Relaxed crystal structures

LiNb8O9 (Pmmm), relaxed in r2SCAN:
{"group": "Pmmm", "cell": {"a": 4.142, "b": 4.218, "c": 12.648}, "sites": [["Li", "1e", 0, 0.5, 0], ["Nb", "1b", 0.5, 0, 0], ["O", "1a", 0, 0, 0], ["Nb", "2t", 0.5, 0.5, 0.1703], ["O", "2s", 0.5, 0, 0.1669], ["O", "2r", 0, 0.5, 0.1684], ["Nb", "2s", 0.5, 0, 0.3315], ["Nb", "2r", 0, 0.5, 0.3305], ["O", "2q", 0, 0, 0.3369], ["Nb", "1h", 0.5, 0.5, 0.5], ["O", "1d", 0.5, 0, 0.5], ["O", "1g", 0, 0.5, 0.5]]}

LiNb14O15 (Pmmm), relaxed in r2SCAN:
{"group": "Pmmm", "cell": {"a": 4.17, "b": 4.219, "c": 21.084}, "sites": [["Li", "1e", 0, 0.5, 0], ["Nb", "1b", 0.5, 0, 0], ["O", "1a", 0, 0, 0], ["Nb", "2t", 0.5, 0.5, 0.102], ["O", "2s", 0.5, 0, 0.0998], ["O", "2r", 0, 0.5, 0.1008], ["Nb", "2s", 0.5, 0, 0.1984], ["Nb", "2r", 0, 0.5, 0.1976], ["O", "2q", 0, 0, 0.2019], ["Nb", "2t", 0.5, 0.5, 0.3003], ["O", "2s", 0.5, 0, 0.2994], ["O", "2r", 0, 0.5, 0.2997], ["Nb", "2s", 0.5, 0, 0.3996], ["Nb", "2r", 0, 0.5, 0.3997], ["O", "2q", 0, 0, 0.3999], ["Nb", "1h", 0.5, 0.5, 0.5], ["O", "1d", 0.5, 0, 0.5], ["O", "1g", 0, 0.5, 0.5]]}

LiNb8O10 (Pmmm), relaxed in r2SCAN:
{"group": "Pmmm", "cell": {"a": 4.148, "b": 4.236, "c": 12.712}, "sites": [["Li", "1e", 0, 0.5, 0], ["Nb", "1b", 0.5, 0, 0], ["O", "1a", 0, 0, 0], ["O", "1f", 0.5, 0.5, 0], ["Nb", "2t", 0.5, 0.5, 0.1781], ["O", "2s", 0.5, 0, 0.1672], ["O", "2r", 0, 0.5, 0.1692], ["Nb", "2s", 0.5, 0, 0.3326], ["Nb", "2r", 0, 0.5, 0.3311], ["O", "2q", 0, 0, 0.3379], ["Nb", "1h", 0.5, 0.5, 0.5], ["O", "1d", 0.5, 0, 0.5], ["O", "1g", 0, 0.5, 0.5]]}

LiNb8O10 (Pmm2), relaxed in r2SCAN:
{"group": "Pmm2", "cell": {"a": 5.913, "b": 12.673, "c": 5.985}, "sites": [["Nb", "2e", 0.2255, 0, 0.25], ["Li", "2e", 0.2466, 0, 0.753], ["O", "1a", 0, 0, 0.9967], ["O", "1a", 0, 0, 0.5408], ["O", "1c", 0.5, 0, -0.0068], ["O", "1c", 0.5, 0, 0.4554], ["Nb", "2h", 0.5, 0.1777, -0.0286], ["Nb", "2g", 0, 0.1702, 0.4921], ["O", "4i", 0.2527, 0.1675, 0.2333], ["O", "4i", 0.2503, 0.1695, 0.7345], ["Nb", "4i", 0.2507, 0.3312, 0.2296], ["Nb", "4i", 0.2522, 0.332, 0.7324], ["O", "2g", 0, 0.3372, -0.0184], ["O", "2h", 0.5, 0.3367, 0.4799], ["Nb", "1d", 0.5, 0.5, -0.0182], ["Nb", "1b", 0, 0.5, 0.4802], ["O", "2f", 0.2506, 0.5, 0.2311], ["O", "2f", 0.2492, 0.5, 0.7313]]}

LiNb4O8 (P-1), relaxed in r2SCAN:
{"group": "P-1", "cell": {"a": 5.066, "b": 5.657, "c": 5.746, "alpha": 118.49, "beta": 91.05, "gamma": 90.12}, "sites": [["Li", "1a", 0, 0, 0], ["Nb", "2i", 0.017, 0.7542, 0.2933], ["Nb", "2i", 0.486, 0.7697, 0.7829], ["O", "2i", 0.1802, 0.6296, 0.9012], ["O", "2i", 0.1943, 0.113, 0.3636], ["O", "2i", 0.2862, 0.1289, 0.8807], ["O", "2i", 0.315, 0.6062, 0.3903]]}

LiNb6O12 (P-1), relaxed in r2SCAN:
{"group": "P-1", "cell": {"a": 5.885, "b": 4.976, "c": 14.999, "alpha": 90.51, "beta": 101.55, "gamma": 90.03}, "sites": [["Li", "1c", 0, 0.5, 0], ["Li", "1e", 0.5, 0.5, 0], ["Nb", "2i", 0.2261, 0.9902, 0.0042], ["Nb", "2i", 0.6113, 0.4803, 0.1732], ["Nb", "2i", 0.0662, 0.5135, 0.1803], ["Nb", "2i", 0.8964, 0.9754, 0.3416], ["Nb", "2i", 0.4393, 0.0175, 0.3333], ["Nb", "2i", 0.2731, 0.4814, 0.4957], ["O", "2i", 0.0436, 0.2126, 0.0815], ["O", "2i", 0.5363, 0.1945, 0.0739], ["O", "2i", 0.2892, 0.6736, 0.0882], ["O", "2i", 0.7917, 0.6797, 0.0852], ["O", "2i", 0.8827, 0.2722, 0.2469], ["O", "2i", 0.3683, 0.3052, 0.2428], ["O", "2i", 0.6089, 0.7903, 0.2559], ["O", "2i", 0.1388, 0.8086, 0.2652], ["O", "2i", 0.7193, 0.2178, 0.4112], ["O", "2i", 0.1958, 0.1914, 0.4058], ["O", "2i", 0.9693, 0.6909, 0.4292], ["O", "2i", 0.4497, 0.7178, 0.4243]]}

Li3Nb16O32 (P-1), relaxed in r2SCAN:
{"group": "P-1", "cell": {"a": 7.695, "b": 7.721, "c": 9.807, "alpha": 90.73, "beta": 89.92, "gamma": 80.91}, "sites": [["Li", "1a", 0, 0, 0], ["Li", "2i", 0.2639, 0.2614, 0.0014], ["Nb", "2i", 0.62, 0.1069, 0.0064], ["Nb", "2i", 0.1191, 0.608, 0.0079], ["Nb", "2i", 0.0197, 0.0036, 0.2593], ["Nb", "2i", 0.5211, 0.5042, 0.2412], ["Nb", "2i", 0.2286, 0.2448, 0.2688], ["Nb", "2i", 0.7307, 0.745, 0.2677], ["Nb", "2i", 0.8687, 0.3556, 0.5059], ["Nb", "2i", 0.3789, 0.8487, 0.5064], ["O", "2i", 0.8933, 0.61, 0.1194], ["O", "2i", 0.3966, 0.1083, 0.1212], ["O", "2i", 0.1516, 0.8472, 0.111], ["O", "2i", 0.6551, 0.3436, 0.1075], ["O", "2i", 0.7868, 0.9612, 0.1316], ["O", "2i", 0.2755, 0.4594, 0.1354], ["O", "2i", 0.0332, 0.2143, 0.1278], ["O", "2i", 0.5308, 0.7273, 0.1276], ["O", "2i", 0.2409, 0.0168, 0.3706], ["O", "2i", 0.7365, 0.5162, 0.3653], ["O", "2i", 0.9706, 0.7771, 0.3641], ["O", "2i", 0.4698, 0.2808, 0.3581], ["O", "2i", 0.8425, 0.1381, 0.3816], ["O", "2i", 0.35, 0.6359, 0.3793], ["O", "2i", 0.5975, 0.9098, 0.3942], ["O", "2i", 0.0978, 0.4083, 0.3963]]}

LiNb6O12 (P1), relaxed in r2SCAN:
{"group": "P1", "cell": {"a": 7.713, "b": 7.71, "c": 14.997, "alpha": 99.07, "beta": 98.85, "gamma": 80.66}, "sites": [["Li", "1a", 0.7322, 0.2362, -0.0011], ["Li", "1a", 0.2628, 0.7572, 0.0015], ["Li", "1a", -0.0014, 0.4942, -0.0001], ["Li", "1a", 0.4226, 0.4184, 0.1672], ["Nb", "1a", 0.6194, 0.607, 0.0031], ["Nb", "1a", 0.1216, 0.1079, 0.0042], ["Nb", "1a", 0.3791, 0.391, 0.9884], ["Nb", "1a", 0.8825, 0.8908, 0.9924], ["Nb", "1a", 0.0552, 0.5523, 0.1736], ["Nb", "1a", 0.5663, 0.0385, 0.162], ["Nb", "1a", 0.9348, 0.4564, 0.8255], ["Nb", "1a", 0.4397, 0.9558, 0.8363], ["Nb", "1a", 0.7819, 0.2816, 0.1789], ["Nb", "1a", 0.269, 0.797, 0.1816], ["Nb", "1a", 0.2257, 0.7117, 0.8191], ["Nb", "1a", 0.7281, 0.2094, 0.8186], ["Nb", "1a", 0.9529, 0.9379, 0.3418], ["Nb", "1a", 0.4628, 0.4365, 0.3484], ["Nb", "1a", 0.042, 0.064, 0.6597], ["Nb", "1a", 0.5398, 0.566, 0.6583], ["Nb", "1a", 0.2146, 0.2301, 0.3328], ["Nb", "1a", 0.7033, 0.728, 0.3318], ["Nb", "1a", 0.7862, 0.7718, 0.6674], ["Nb", "1a", 0.2931, 0.2714, 0.6689], ["Nb", "1a", 0.8984, 0.3759, 0.4961], ["Nb", "1a", 0.3918, 0.8789, 0.4965], ["Nb", "1a", 0.1008, 0.6256, 0.505], ["Nb", "1a", 0.6034, 0.1224, 0.506], ["O", "1a", 0.9128, 0.1263, 0.0782], ["O", "1a", 0.4157, 0.618, 0.0829], ["O", "1a", 0.09, 0.8708, 0.9188], ["O", "1a", 0.5869, 0.3708, 0.9162], ["O", "1a", 0.1783, 0.369, 0.0769], ["O", "1a", 0.6776, 0.8633, 0.0704], ["O", "1a", 0.8301, 0.6329, 0.9251], ["O", "1a", 0.3288, 0.1359, 0.9258], ["O", "1a", 0.8104, 0.4813, 0.0881], ["O", "1a", 0.3009, 0.979, 0.0915], ["O", "1a", 0.1886, 0.5199, 0.9087], ["O", "1a", 0.7026, 0.0181, 0.9067], ["O", "1a", 0.0554, 0.7365, 0.0846], ["O", "1a", 0.5503, 0.2509, 0.0855], ["O", "1a", 0.9479, 0.2661, 0.9134], ["O", "1a", 0.4469, 0.7536, 0.9139], ["O", "1a", 0.2965, 0.5802, 0.2483], ["O", "1a", 0.8027, 0.0734, 0.2465], ["O", "1a", 0.6947, 0.4211, 0.7513], ["O", "1a", 0.202, 0.9261, 0.7551], ["O", "1a", 0.0319, 0.3373, 0.2436], ["O", "1a", 0.5279, 0.84, 0.2403], ["O", "1a", 0.9689, 0.6666, 0.757], ["O", "1a", 0.4702, 0.1621, 0.7592], ["O", "1a", 0.9028, 0.699, 0.2564], ["O", "1a", 0.413, 0.2198, 0.2525], ["O", "1a", 0.0918, 0.3023, 0.7438], ["O", "1a", 0.5868, 0.8001, 0.7441], ["O", "1a", 0.6467, 0.4691, 0.2598], ["O", "1a", 0.1624, 0.9751, 0.2664], ["O", "1a", 0.3364, 0.5274, 0.7349], ["O", "1a", 0.8372, 0.0268, 0.7339], ["O", "1a", 0.2467, 0.4694, 0.4123], ["O", "1a", 0.7449, 0.9658, 0.4113], ["O", "1a", 0.7489, 0.5327, 0.5885], ["O", "1a", 0.2497, 0.0332, 0.5896], ["O", "1a", 0.0017, 0.1945, 0.4061], ["O", "1a", 0.5004, 0.6968, 0.4065], ["O", "1a", 0.9982, 0.8073, 0.5952], ["O", "1a", 0.4963, 0.3057, 0.5943], ["O", "1a", 0.1365, 0.831, 0.4293], ["O", "1a", 0.6415, 0.3274, 0.432], ["O", "1a", 0.862, 0.17, 0.5715], ["O", "1a", 0.359, 0.6701, 0.5702], ["O", "1a", 0.8642, 0.5808, 0.4227], ["O", "1a", 0.3657, 0.0829, 0.4238], ["O", "1a", 0.1335, 0.4172, 0.5764], ["O", "1a", 0.6332, 0.9161, 0.5761]]}

Nb18O19 (P4/mmm), relaxed in r2SCANh:
{"group": "P4/mmm", "cell": {"a": 5.978, "c": 12.675}, "sites": [["O", "1a", 0, 0, 0], ["Nb", "4j", 0.2743, 0.2743, 0], ["O", "2f", 0, 0.5, 0], ["Nb", "2g", 0, 0, 0.1833], ["Nb", "2h", 0.5, 0.5, 0.159], ["O", "8r", 0.2483, 0.2483, 0.168], ["Nb", "8r", 0.2449, 0.2449, 0.3338], ["O", "4i", 0, 0.5, 0.3383], ["Nb", "1b", 0, 0, 0.5], ["Nb", "1d", 0.5, 0.5, 0.5], ["O", "4k", 0.2496, 0.2496, 0.5]]}

LiNb8O16 (P-1), relaxed in r2SCANh:
{"group": "P-1", "cell": {"a": 7.643, "b": 7.723, "c": 5.728, "alpha": 113.91, "beta": 113.26, "gamma": 80.31}, "sites": [["Li", "1a", 0, 0, 0], ["Nb", "2i", 0.87, 0.3625, 0.0168], ["Nb", "2i", 0.3808, 0.8533, 0.0162], ["Nb", "2i", 0.1128, 0.1291, 0.5358], ["Nb", "2i", 0.6086, 0.6259, 0.5218], ["O", "2i", 0.2052, 0.9147, 0.2377], ["O", "2i", 0.703, 0.4256, 0.2365], ["O", "2i", 0.8445, 0.0447, 0.2527], ["O", "2i", 0.3327, 0.55, 0.2731], ["O", "2i", 0.0945, 0.2778, 0.2737], ["O", "2i", 0.5981, 0.7964, 0.2941], ["O", "2i", 0.4552, 0.1462, 0.2075], ["O", "2i", 0.9554, 0.6476, 0.2076]]}

LiNb6O12 (P21/c), relaxed in r2SCANh:
{"group": "P2_1/c", "cell": {"a": 5.844, "b": 5.012, "c": 17.162, "beta": 121.57}, "sites": [["Li", "2c", 0, 0.5, 0], ["Nb", "4e", 0.2302, 0.9875, 0.0052], ["Nb", "4e", 0.2382, 0.9758, 0.3409], ["Nb", "4e", 0.2401, 0.985, 0.6791], ["O", "4e", 0.1237, 0.2149, 0.0815], ["O", "4e", 0.1152, 0.1893, 0.4151], ["O", "4e", 0.12, 0.2171, 0.7474], ["O", "4e", 0.3756, 0.6802, 0.0932], ["O", "4e", 0.389, 0.688, 0.4276], ["O", "4e", 0.3938, 0.6919, 0.7628]]}

LiNb6O12 (C2/c), relaxed in r2SCANh:
{"group": "C2/c", "cell": {"a": 31.117, "b": 5.86, "c": 9.925, "beta": 109.11}, "sites": [["Li", "4e", 0, 0.0013, 0.25], ["Li", "4e", 0, 0.4654, 0.25], ["Nb", "8f", 0.9983, 0.222, 0.0017], ["Nb", "8f", 0.086, 0.5285, 0.3261], ["Nb", "8f", 0.0901, 0.979, 0.3465], ["Nb", "8f", 0.1655, 0.7246, 0.6712], ["Nb", "8f", 0.172, 0.2734, 0.6621], ["Nb", "8f", 0.2475, 0.974, 0.4882], ["O", "8f", 0.0409, 0.0045, 0.1478], ["O", "8f", 0.0365, 0.4982, 0.135], ["O", "8f", 0.0445, 0.2464, 0.3814], ["O", "8f", 0.0429, 0.7537, 0.3833], ["O", "8f", 0.1246, 0.7571, 0.2644], ["O", "8f", 0.1198, 0.2508, 0.2671], ["O", "8f", 0.1283, 0.4841, 0.521], ["O", "8f", 0.1328, 0.0063, 0.5355], ["O", "8f", 0.2055, 0.4914, 0.3151], ["O", "8f", 0.2024, 0.0062, 0.2991], ["O", "8f", 0.216, 0.246, 0.5649], ["O", "8f", 0.2109, 0.7578, 0.5664]]}

LiNb8O16 (P-1), relaxed in r2SCANh:
{"group": "P-1", "cell": {"a": 5.728, "b": 4.903, "c": 10.098, "alpha": 89.57, "beta": 91.99, "gamma": 90.18}, "sites": [["Li", "1a", 0, 0, 0], ["Nb", "2i", 0.8846, 0.4888, 0.1438], ["Nb", "2i", 0.3674, 0.4747, 0.6405], ["Nb", "2i", 0.4024, 0.9839, 0.1135], ["Nb", "2i", 0.8732, 0.977, 0.6071], ["O", "2i", 0.9378, 0.7216, 0.3051], ["O", "2i", 0.4174, 0.7005, 0.8067], ["O", "2i", 0.2972, 0.2018, 0.9468], ["O", "2i", 0.8275, 0.2206, 0.4467], ["O", "2i", 0.0955, 0.1878, 0.1898], ["O", "2i", 0.5841, 0.193, 0.6926], ["O", "2i", 0.1673, 0.6943, 0.0501], ["O", "2i", 0.6515, 0.6961, 0.5574]]}
